Relaxed structures from a DFT study of PEt3 adsorbed on α-cristobalite SiO2(101) with 4.9 single silanols per nm²

They can include metastable forms and reference structures, such as a clean host or a free molecule. Learned potentials proposed many of the starting structures, and made any amorphous part.

A slab (C6H31O64PSi32), relaxed in r2SCAN+rVV10 with the first 40 atoms held:
134
Lattice="12.8567 0 0 -2.0524 12.6918 0 0 0 32" pbc="T T F"
H 7.08 2.814 5
H 3.353 5.987 5
H -0.375 9.16 5
H 8.755 12.333 5
H 1.73 0.184 5.474
H 10.859 3.357 5.474
H 7.132 6.53 5.474
H 3.405 9.703 5.474
O 5.86 1.102 6.332
O 2.133 4.275 6.332
O 11.262 7.448 6.332
O 7.535 10.621 6.332
Si 6.589 2.542 6.355
Si 2.862 5.715 6.355
Si -0.866 8.888 6.355
Si 8.264 12.061 6.355
Si 2.254 0.294 6.843
O 9.267 0.518 6.773
Si 11.383 3.467 6.843
O 5.539 3.691 6.773
Si 7.656 6.64 6.843
O 1.812 6.864 6.773
Si 3.929 9.813 6.843
O 10.941 10.037 6.773
O 0 2.816 6.898
O 9.129 5.989 6.898
O 5.402 9.162 6.898
O 1.675 12.335 6.898
Si 5.232 0.017 7.345
O 2.383 1.84 7.29
Si 1.505 3.19 7.345
O 11.512 5.013 7.29
Si 10.634 6.363 7.345
O 7.785 8.186 7.29
Si 6.907 9.536 7.345
O 4.058 11.358 7.29
O 7.806 2.577 7.414
O 4.078 5.75 7.414
O 0.351 8.923 7.414
O 9.48 12.096 7.414
Si 9.104 1.72 7.849
O 10.409 2.672 7.866
Si 5.379 4.893 7.852
O 6.681 5.849 7.863
Si 1.65 8.064 7.854
O 2.953 9.02 7.864
Si 10.777 11.238 7.854
O -0.773 12.19 7.865
O 5.23 0.638 8.837
O 1.54 3.822 8.825
O 10.672 7.005 8.823
O 6.939 10.179 8.823
O 8.883 1.15 9.344
O 5.208 4.328 9.356
O 1.458 7.487 9.352
O 10.559 10.678 9.353
O 0.119 2.134 10.249
O 9.248 5.3 10.217
O 5.459 8.51 10.203
Si 4.583 0.417 10.3
Si 0.886 3.561 10.271
Si 10.008 6.73 10.259
Si 6.258 9.917 10.254
O 1.741 11.694 10.315
O 3.591 1.641 10.65
O -0.152 4.761 10.588
O 8.965 7.916 10.595
O 5.245 11.124 10.599
Si 9.394 1.332 10.867
Si 5.691 4.548 10.887
Si 1.928 7.69 10.891
Si 11.042 10.856 10.889
O 10.861 0.694 11.047
O 7.163 3.938 11.137
O 3.406 7.089 11.13
O -0.348 10.223 11.085
O 9.525 2.889 11.28
O 5.805 6.117 11.26
O 2.031 9.254 11.276
O -1.704 12.407 11.326
O 5.768 0.419 11.404
Si 12.393 1.115 11.369
O 2.04 3.603 11.398
Si 8.716 4.283 11.369
O 11.16 6.75 11.395
Si 4.949 7.481 11.356
O 7.412 9.904 11.39
Si 1.181 10.624 11.402
Si -0.376 5.877 11.741
Si 8.735 9.04 11.737
O 8.357 0.548 11.832
Si 3.381 2.78 11.793
O 4.647 3.781 11.843
O 0.888 6.881 11.834
O 10 10.042 11.831
Si 5.031 12.242 11.752
O -0.27 1.879 12.788
O 8.96 4.986 12.824
O 5.171 8.199 12.808
O 1.266 11.24 12.899
H 9.877 4.966 13.136
O -0.719 5.127 13.148
H -0.38 4.226 13.241
H 6.074 8.15 13.151
O 8.407 8.31 13.159
H 4.92 10.567 13.232
H 2.125 11.532 13.224
O 4.773 11.52 13.186
O 3.225 2.141 13.271
H 8.722 7.404 13.265
H 2.385 1.71 13.452
H 12.128 1.442 13.568
H 7.523 11.918 13.6
H 8.912 10.941 13.99
H 9.033 2.391 14.384
C 8.134 11.566 14.434
H 8.104 0.932 14.713
H 6.897 9.868 14.928
H -1.107 11.889 15.042
P 11.069 0.348 15.092
C 8.651 1.751 15.182
H 10.716 10.506 15.383
C 7.29 10.763 15.416
H 7.939 2.336 15.765
H 6.44 11.341 15.781
C -1.693 11.398 15.823
C 9.783 1.23 16.066
H 7.871 10.427 16.277
C 10.101 12.331 16.4
H 10.287 2.059 16.571
H -1 11.069 16.599
H 9.396 0.571 16.849
H 12.625 0.489 16.903
H 9.496 11.817 17.153

A slab (C6H31O64PSi32), relaxed in r2SCAN+rVV10 with the first 40 atoms held:
134
Lattice="12.8567 0 0 -2.0524 12.6918 0 0 0 32" pbc="T T F"
H 7.08 2.814 5
H 3.353 5.987 5
H -0.375 9.16 5
H 8.755 12.333 5
H 1.73 0.184 5.474
H 10.859 3.357 5.474
H 7.132 6.53 5.474
H 3.405 9.703 5.474
O 5.86 1.102 6.332
O 2.133 4.275 6.332
O 11.262 7.448 6.332
O 7.535 10.621 6.332
Si 6.589 2.542 6.355
Si 2.862 5.715 6.355
Si -0.866 8.888 6.355
Si 8.264 12.061 6.355
Si 2.254 0.294 6.843
O 9.267 0.518 6.773
Si 11.383 3.467 6.843
O 5.539 3.691 6.773
Si 7.656 6.64 6.843
O 1.812 6.864 6.773
Si 3.929 9.813 6.843
O 10.941 10.037 6.773
O 0 2.816 6.898
O 9.129 5.989 6.898
O 5.402 9.162 6.898
O 1.675 12.335 6.898
Si 5.232 0.017 7.345
O 2.383 1.84 7.29
Si 1.505 3.19 7.345
O 11.512 5.013 7.29
Si 10.634 6.363 7.345
O 7.785 8.186 7.29
Si 6.907 9.536 7.345
O 4.058 11.358 7.29
O 7.806 2.577 7.414
O 4.078 5.75 7.414
O 0.351 8.923 7.414
O 9.48 12.096 7.414
Si 5.376 4.893 7.848
Si 9.103 1.719 7.854
O 10.409 2.67 7.865
O 6.681 5.845 7.866
Si 1.652 8.066 7.852
O 2.954 9.022 7.863
Si 10.779 11.237 7.855
O -0.775 12.193 7.863
O 5.265 0.66 8.822
O 1.503 3.809 8.838
O 10.671 6.995 8.825
O 6.943 10.177 8.823
O 5.154 4.322 9.342
O 8.883 1.163 9.355
O 1.482 7.502 9.356
O 10.587 10.66 9.352
O 9.25 5.304 10.245
O 5.519 8.473 10.222
O 1.733 11.68 10.202
Si 4.582 0.397 10.253
O 0.065 2.175 10.317
Si 0.857 3.588 10.301
Si 10.015 6.733 10.271
Si 6.281 9.903 10.261
O 3.567 1.602 10.596
O 8.977 7.932 10.587
O 5.24 11.091 10.599
O -0.134 4.813 10.651
Si 9.365 1.34 10.892
Si 5.665 4.503 10.866
Si 1.963 7.722 10.888
Si 11.056 10.863 10.891
O 7.134 3.866 11.042
O 10.832 0.705 11.087
O 3.435 7.111 11.14
O -0.321 10.263 11.129
O 9.477 2.891 11.331
O 5.795 6.059 11.279
O 2.077 9.291 11.263
O -1.7 12.426 11.278
O 5.735 0.386 11.389
Si 12.361 1.105 11.404
O 2.04 3.587 11.407
Si 8.663 4.29 11.368
O 11.169 6.773 11.398
Si 4.988 7.454 11.372
O 7.434 9.922 11.396
Si 1.221 10.655 11.356
Si 8.754 9.047 11.741
Si 5.006 12.216 11.739
O 8.322 0.527 11.833
Si 3.357 2.718 11.752
O 4.63 3.716 11.83
Si -0.345 5.952 11.794
O 0.919 6.955 11.844
O 10.018 10.051 11.834
O 8.848 5.062 12.783
O 5.234 8.153 12.828
O 1.443 11.375 12.807
O 12.445 1.721 12.901
H 6.152 8.133 13.138
O 8.411 8.293 13.146
H 3.252 1.04 13.227
H 0.445 2.016 13.227
O 3.104 1.992 13.185
H 8.745 7.39 13.233
H 2.345 11.32 13.153
O 4.675 11.487 13.161
O -0.499 5.312 13.271
H 4.992 10.583 13.27
H 11.518 4.88 13.454
H 5.845 2.368 13.614
H 8.36 4.647 13.558
H 7.275 1.457 14.017
H 5.15 5.515 14.351
C 6.471 2.056 14.453
H 4.295 4.017 14.71
H 5.3 0.32 14.974
H 10.059 2.549 15.047
P 7.287 3.579 15.086
C 4.804 4.87 15.162
H 9.1 1.126 15.436
C 5.664 1.234 15.45
H 4.067 5.43 15.74
H 4.798 1.785 15.817
C 9.505 2.052 15.848
C 5.964 4.42 16.047
H 6.265 0.928 16.308
C 8.401 2.946 16.407
H 6.432 5.281 16.533
H 10.22 1.78 16.626
H 5.612 3.759 16.846
H 8.833 3.826 16.892
H 7.82 2.42 17.171

A slab (C6H31O64PSi32), relaxed in r2SCAN+rVV10 with the first 40 atoms held:
134
Lattice="12.8567 0 0 -2.0524 12.6918 0 0 0 32" pbc="T T F"
H 7.08 2.814 5
H 3.353 5.987 5
H -0.375 9.16 5
H 8.755 12.333 5
H 1.73 0.184 5.474
H 10.859 3.357 5.474
H 7.132 6.53 5.474
H 3.405 9.703 5.474
O 5.86 1.102 6.332
O 2.133 4.275 6.332
O 11.262 7.448 6.332
O 7.535 10.621 6.332
Si 6.589 2.542 6.355
Si 2.862 5.715 6.355
Si -0.866 8.888 6.355
Si 8.264 12.061 6.355
Si 2.254 0.294 6.843
O 9.267 0.518 6.773
Si 11.383 3.467 6.843
O 5.539 3.691 6.773
Si 7.656 6.64 6.843
O 1.812 6.864 6.773
Si 3.929 9.813 6.843
O 10.941 10.037 6.773
O 0 2.816 6.898
O 9.129 5.989 6.898
O 5.402 9.162 6.898
O 1.675 12.335 6.898
Si 5.232 0.017 7.345
O 2.383 1.84 7.29
Si 1.505 3.19 7.345
O 11.512 5.013 7.29
Si 10.634 6.363 7.345
O 7.785 8.186 7.29
Si 6.907 9.536 7.345
O 4.058 11.358 7.29
O 7.806 2.577 7.414
O 4.078 5.75 7.414
O 0.351 8.923 7.414
O 9.48 12.096 7.414
Si 5.376 4.893 7.848
Si 9.103 1.719 7.854
O 10.409 2.67 7.865
O 6.681 5.845 7.865
Si 1.652 8.066 7.852
O 2.954 9.022 7.862
Si 10.779 11.237 7.855
O -0.775 12.193 7.863
O 5.265 0.66 8.822
O 1.502 3.811 8.837
O 10.669 6.994 8.825
O 6.942 10.178 8.823
O 5.155 4.322 9.342
O 8.884 1.161 9.355
O 1.482 7.502 9.357
O 10.587 10.66 9.352
O 9.245 5.308 10.25
O 5.518 8.475 10.222
O 1.732 11.681 10.203
Si 4.581 0.399 10.253
O 0.062 2.177 10.315
Si 0.854 3.591 10.3
Si 10.014 6.735 10.271
Si 6.279 9.905 10.262
O 3.565 1.603 10.595
O -0.136 4.816 10.649
O 8.978 7.936 10.587
O 5.239 11.093 10.601
Si 9.365 1.34 10.891
Si 5.664 4.503 10.866
Si 1.963 7.723 10.889
Si 11.056 10.865 10.891
O 7.132 3.867 11.047
O 10.831 0.705 11.088
O 3.434 7.112 11.142
O -0.322 10.264 11.13
O 9.478 2.892 11.327
O 5.794 6.061 11.278
O 2.076 9.291 11.263
O -1.699 12.428 11.275
O 5.734 0.389 11.389
Si 12.36 1.106 11.403
O 2.038 3.59 11.405
Si 8.662 4.29 11.371
O 11.167 6.775 11.399
Si 4.988 7.456 11.372
O 7.433 9.925 11.395
Si 1.221 10.656 11.356
Si 3.353 2.72 11.749
Si 8.753 9.051 11.741
Si 5.005 12.219 11.74
O 8.321 0.531 11.834
O 4.627 3.717 11.828
Si -0.347 5.953 11.793
O 0.917 6.956 11.844
O 10.017 10.055 11.834
O 8.852 5.057 12.788
O 5.235 8.153 12.829
O 1.444 11.376 12.807
O 12.447 1.722 12.9
H 6.154 8.136 13.137
O 8.409 8.298 13.146
H 3.249 1.043 13.227
H 0.448 2.015 13.225
O 3.097 1.995 13.183
H 8.748 7.398 13.238
H 2.346 11.323 13.152
O 4.672 11.492 13.163
O -0.5 5.312 13.27
H 4.992 10.589 13.275
H 11.519 4.876 13.451
H 5.847 2.393 13.606
H 8.376 4.634 13.567
H 7.251 1.452 14.032
H 5.218 5.549 14.293
C 6.453 2.068 14.455
H 4.312 4.083 14.655
H 5.233 0.359 14.956
P 7.289 3.575 15.099
C 4.836 4.927 15.105
H 10.03 2.449 15.152
C 5.613 1.262 15.438
H 9.007 1.068 15.529
H 4.104 5.517 15.659
H 4.755 1.833 15.795
C 9.435 1.983 15.941
C 5.963 4.456 16.021
H 6.195 0.94 16.304
C 8.348 2.923 16.457
H 6.442 5.31 16.511
H 10.114 1.695 16.745
H 5.577 3.811 16.816
H 8.797 3.795 16.941
H 7.729 2.429 17.212

A slab (C6H31O64PSi32), relaxed in r2SCAN+rVV10 with the first 40 atoms held:
134
Lattice="12.8567 0 0 -2.0524 12.6918 0 0 0 32" pbc="T T F"
H 7.08 2.814 5
H 3.353 5.987 5
H -0.375 9.16 5
H 8.755 12.333 5
H 1.73 0.184 5.474
H 10.859 3.357 5.474
H 7.132 6.53 5.474
H 3.405 9.703 5.474
O 5.86 1.102 6.332
O 2.133 4.275 6.332
O 11.262 7.448 6.332
O 7.535 10.621 6.332
Si 6.589 2.542 6.355
Si 2.862 5.715 6.355
Si -0.866 8.888 6.355
Si 8.264 12.061 6.355
Si 2.254 0.294 6.843
O 9.267 0.518 6.773
Si 11.383 3.467 6.843
O 5.539 3.691 6.773
Si 7.656 6.64 6.843
O 1.812 6.864 6.773
Si 3.929 9.813 6.843
O 10.941 10.037 6.773
O 0 2.816 6.898
O 9.129 5.989 6.898
O 5.402 9.162 6.898
O 1.675 12.335 6.898
Si 5.232 0.017 7.345
O 2.383 1.84 7.29
Si 1.505 3.19 7.345
O 11.512 5.013 7.29
Si 10.634 6.363 7.345
O 7.785 8.186 7.29
Si 6.907 9.536 7.345
O 4.058 11.358 7.29
O 7.806 2.577 7.414
O 4.078 5.75 7.414
O 0.351 8.923 7.414
O 9.48 12.096 7.414
Si 9.106 1.72 7.852
O 10.408 2.676 7.863
Si 5.377 4.891 7.852
O 6.679 5.848 7.863
Si 1.649 8.064 7.852
O 2.953 9.018 7.864
Si 10.782 11.238 7.852
O -0.775 12.196 7.864
O 5.249 0.667 8.816
O 1.529 3.838 8.821
O 10.663 7.011 8.819
O 6.893 10.162 8.836
O 5.19 4.301 9.345
O 1.441 7.484 9.346
O 8.93 1.156 9.356
O 10.603 10.668 9.355
O 0.073 2.175 10.231
O 9.167 5.368 10.215
Si 9.972 6.774 10.25
O 1.754 11.689 10.242
Si 4.581 0.421 10.258
Si 0.853 3.596 10.259
O 5.452 8.553 10.335
Si 6.244 9.964 10.303
O 3.549 1.624 10.582
O -0.171 4.798 10.59
O 8.963 7.99 10.572
O 5.256 11.194 10.646
Si 9.395 1.395 10.889
Si 5.654 4.527 10.882
Si 1.922 7.687 10.88
Si 11.077 10.878 10.891
O 7.128 3.923 11.146
O 3.383 7.051 11.106
O 10.863 0.782 11.165
O 9.524 2.966 11.246
O 5.77 6.095 11.232
O 2.055 9.252 11.249
O -0.306 10.285 11.155
O -1.682 12.446 11.271
O 5.738 0.464 11.378
Si 12.417 1.143 11.376
O 2.007 3.613 11.393
Si 8.67 4.33 11.362
O 11.122 6.777 11.388
Si 4.915 7.457 11.41
O 7.439 9.98 11.4
Si 1.249 10.643 11.381
Si 3.33 2.744 11.734
Si -0.409 5.918 11.739
Si 8.75 9.097 11.736
O 8.341 0.64 11.849
O 4.602 3.737 11.828
O 0.858 6.917 11.831
O 10.028 10.085 11.833
Si 5.016 12.324 11.793
O -0.193 1.832 12.837
O 8.902 5.032 12.819
O 1.498 11.316 12.845
O 5.037 8.025 12.92
O 2.975 2.012 13.149
H 0.722 1.798 13.153
H 9.811 4.992 13.151
O -0.764 5.186 13.152
H 8.676 7.417 13.218
H 5.909 8.285 13.234
O 8.449 8.352 13.154
H 2.399 11.249 13.194
O 4.696 11.67 13.228
H 3.38 1.153 13.314
H -0.385 4.312 13.303
H 8.547 12.197 13.42
H 5.383 11.748 13.948
H 10.372 1.934 14.167
H 8.62 2.14 14.202
H 8.545 10.62 14.159
C 8.617 11.687 14.385
H 10.775 11.669 14.43
C 9.519 2.133 14.82
C 9.946 11.991 15.065
H 12.122 0.367 15.248
H 9.645 3.135 15.236
P 7.067 12.085 15.296
C 9.417 1.095 15.935
H 7.937 9.236 15.926
H 10.043 11.466 16.018
H 6.183 9.341 16.054
H 10.318 1.099 16.556
H 8.577 1.329 16.595
C 7.12 9.584 16.56
C 7.222 11.082 16.833
H 8.158 11.325 17.346
H 7.156 9.014 17.49
H 6.41 11.403 17.493
